Relaxed structures: P-31m BaSb2O6(10-12) on P-31m CaSb2O6(10-12)

1 cell of BaSb2O6(10-12) on 1 of CaSb2O6(10-12), with [1-210] along [1-210]; the film is strained by −1.1% and −4.4% in the plane and +3.6% along its normal. The learned potential PET-MAD placed the film on the substrate, for up to three pairs of terminations. DFT then relaxed up to 6 Å on each side of the interface, with the rest of the substrate held and the rest of the film rigid, and the same atoms of each slab alone.

The interface (8 Ba, 9 Ca, 102 O and 34 Sb atoms), relaxed in r2SCAN+rVV10:
153
Lattice="5.2529 0 0 0 10.3765 0 0 0 53.76" pbc="T T F"
O 0.465 4.649 6.888
O 4.795 1.276 7.056
Sb 0.31 2.856 7.659
O 3.603 6.506 7.664
Ca 5.187 9.666 8.079
O 0.934 7.487 8.215
O 1.991 2.406 8.266
Sb 5.198 5.731 8.502
O 4.58 3.854 9.038
O 3.241 9.002 9.075
Sb 2.6 7.085 9.254
O 1.619 5.382 9.553
O 0.94 0.024 9.98
Ca 2.639 3.29 10.179
O 4.266 6.444 10.163
O 3.605 1.064 10.542
Sb 2.615 9.729 10.836
O 1.91 7.878 10.979
O 0.698 2.525 11.375
Sb 5.244 0.677 11.603
O 4.281 9.319 11.855
O 3.606 4.025 12.177
Ca 5.237 7.164 12.251
O 1.66 0.017 12.472
O 0.966 5.055 12.745
Sb 0 3.338 13.049
O 4.559 1.484 13.276
O 3.32 6.522 13.55
Sb 2.626 4.668 13.778
O 1.66 2.952 14.081
O 0.966 7.99 14.355
Ca 2.626 0.809 14.507
O 4.287 4.005 14.659
O 3.593 9.044 14.933
Sb 2.626 7.327 15.236
O 1.933 5.473 15.464
O 0.694 0.135 15.737
Sb 0 8.657 15.965
O 4.287 6.94 16.268
O 3.593 1.602 16.542
Ca 0 4.798 16.694
O 1.66 7.994 16.846
O 0.966 2.656 17.12
Sb 0 0.939 17.423
O 4.559 9.462 17.651
O 3.32 4.123 17.925
Sb 2.626 2.269 18.152
O 1.66 0.552 18.456
O 0.966 5.591 18.73
Ca 2.626 8.787 18.882
O 4.287 1.606 19.034
O 3.593 6.645 19.307
Sb 2.626 4.928 19.611
O 1.933 3.074 19.838
O 0.694 8.112 20.112
Sb 0 6.258 20.34
O 4.287 4.541 20.643
O 3.601 9.578 20.932
Ca 0 2.386 21.062
O 1.659 5.594 21.216
O 0.981 0.251 21.506
Sb 0.008 8.918 21.809
O 4.563 7.065 22.024
O 3.325 1.716 22.305
Sb 2.636 10.235 22.546
O 1.67 8.52 22.831
O 0.969 3.2 23.07
Ca 2.625 6.386 23.228
O 4.304 9.595 23.428
O 3.584 4.25 23.668
Sb 2.622 2.527 23.974
O 1.934 0.67 24.224
O 0.681 5.753 24.44
Sb 0.005 3.877 24.673
O 4.274 2.168 25.027
O 3.546 7.226 25.261
Ca 5.247 0.074 25.542
O 1.628 3.16 25.556
O 0.923 8.302 25.886
Sb 5.214 6.561 26.116
O 4.639 4.676 26.365
O 3.307 9.713 26.807
Sb 2.594 7.865 26.897
O 1.565 6.214 27.201
O 0.946 0.737 27.748
O 4.201 7.068 27.751
Ba 2.626 4.001 27.925
O 3.611 1.667 28.387
Sb 2.599 10.369 28.573
O 1.972 8.509 28.671
Sb 5.231 1.228 29.439
O 0.58 3.107 29.37
O 4.201 9.937 29.664
O 1.606 0.449 30.242
Ba 5.237 7.676 30.279
O 3.628 4.568 30.35
O 1.01 5.404 30.914
O 4.611 1.856 31.236
Sb 5.229 3.731 31.16
O 3.225 6.88 31.899
Sb 2.614 5.002 32
O 1.591 3.322 32.221
Ba 2.607 1.065 32.835
O 4.23 4.202 32.819
O 0.983 8.306 32.85
O 3.621 9.179 33.468
Sb 2.598 7.498 33.679
O 1.98 5.62 33.77
O 0.606 0.238 34.428
Sb 5.24 8.736 34.518
O 4.217 7.055 34.732
O 1.603 7.93 35.347
O 3.609 1.658 35.379
Ba 5.233 4.793 35.363
O 0.995 2.531 35.996
Sb 5.225 0.851 36.208
O 4.607 9.349 36.299
Sb 2.614 2.088 37.047
O 3.232 3.967 36.957
O 1.591 0.407 37.26
O 4.23 1.282 37.876
O 0.983 5.387 37.907
Ba 2.607 8.522 37.892
O 3.621 6.26 38.525
Sb 2.598 4.579 38.736
O 1.98 2.701 38.827
O 0.606 7.695 39.485
Sb 5.24 5.816 39.575
O 4.217 4.136 39.789
Ba 5.233 1.874 40.42
O 1.603 5.011 40.404
O 3.609 9.116 40.436
O 0.995 9.988 41.053
Sb 5.229 8.312 41.257
O 4.612 6.435 41.352
O 3.218 1.072 42.107
Sb 2.611 9.575 42.124
O 1.589 7.883 42.338
Ba 2.609 5.543 42.875
O 4.252 8.789 42.912
O 0.962 2.454 43.077
O 3.614 3.336 43.712
Sb 2.575 1.657 43.933
O 1.988 10.115 43.955
O 0.642 4.826 44.48
Sb 5.233 2.923 44.781
O 4.215 1.204 44.98
O 3.648 6.71 45.062
Ba 5.145 9.105 45.311
O 1.562 2.095 45.579
Sb 4.943 5.695 45.95
O 4.512 3.868 46.438
O 0.661 6.984 46.85

The strained slab of P-31m BaSb2O6(10-12) alone (8 Ba, 48 O and 16 Sb atoms), relaxed in r2SCAN+rVV10:
72
Lattice="5.2529 0 0 0 10.3765 0 0 0 33.6" pbc="T T F"
O 1.927 6.357 6.6
O 3.3 9.467 7.01
Sb 2.898 7.637 7.5
O 1.01 0.839 7.869
Ba 2.677 4.214 8.119
O 4.189 6.625 8.392
O 3.611 1.734 8.462
Sb 2.591 0.023 8.671
O 1.938 8.497 8.969
Sb 5.248 1.284 9.508
O 0.579 3.2 9.482
O 4.211 9.988 9.733
O 1.611 0.499 10.366
O 3.575 4.528 10.53
Ba 5.226 7.777 10.572
O 0.991 5.428 11.092
O 4.611 1.876 11.33
Sb 5.216 3.745 11.31
O 3.207 6.884 12.081
Sb 2.595 5.004 12.18
O 1.565 3.329 12.396
Ba 2.602 1.079 13.011
O 4.225 4.217 12.995
O 0.978 8.321 13.026
O 3.616 9.194 13.644
O 1.975 5.635 13.946
Sb 2.593 7.513 13.855
O 0.601 0.253 14.604
Sb 5.236 8.751 14.694
O 4.212 7.07 14.908
Ba 5.228 4.808 15.539
O 1.598 7.945 15.523
O 3.604 1.673 15.555
O 0.99 2.546 16.172
Sb 5.22 0.865 16.383
O 4.602 9.364 16.475
O 3.228 3.982 17.133
Sb 2.609 2.103 17.222
O 1.586 0.422 17.436
O 4.225 1.297 18.052
O 0.978 5.402 18.083
Ba 2.602 8.537 18.067
O 3.616 6.275 18.7
Sb 2.593 4.594 18.912
O 1.975 2.716 19.003
O 0.601 7.71 19.661
Sb 5.236 5.831 19.751
O 4.212 4.151 19.965
Ba 5.228 1.889 20.596
O 1.598 5.026 20.58
O 3.604 9.13 20.611
O 0.99 10.003 21.229
Sb 5.224 8.327 21.433
O 4.607 6.45 21.527
O 3.213 1.087 22.283
Sb 2.606 9.589 22.3
O 1.584 7.898 22.514
Ba 2.604 5.558 23.051
O 4.247 8.804 23.087
O 0.957 2.469 23.253
O 3.609 3.351 23.888
Sb 2.57 1.672 24.109
O 1.984 10.13 24.131
O 0.637 4.841 24.656
Sb 5.229 2.938 24.957
O 4.21 1.219 25.156
O 3.643 6.725 25.238
Ba 5.14 9.12 25.487
O 1.557 2.11 25.755
Sb 4.938 5.71 26.126
O 4.507 3.883 26.613
O 0.656 6.999 27.026
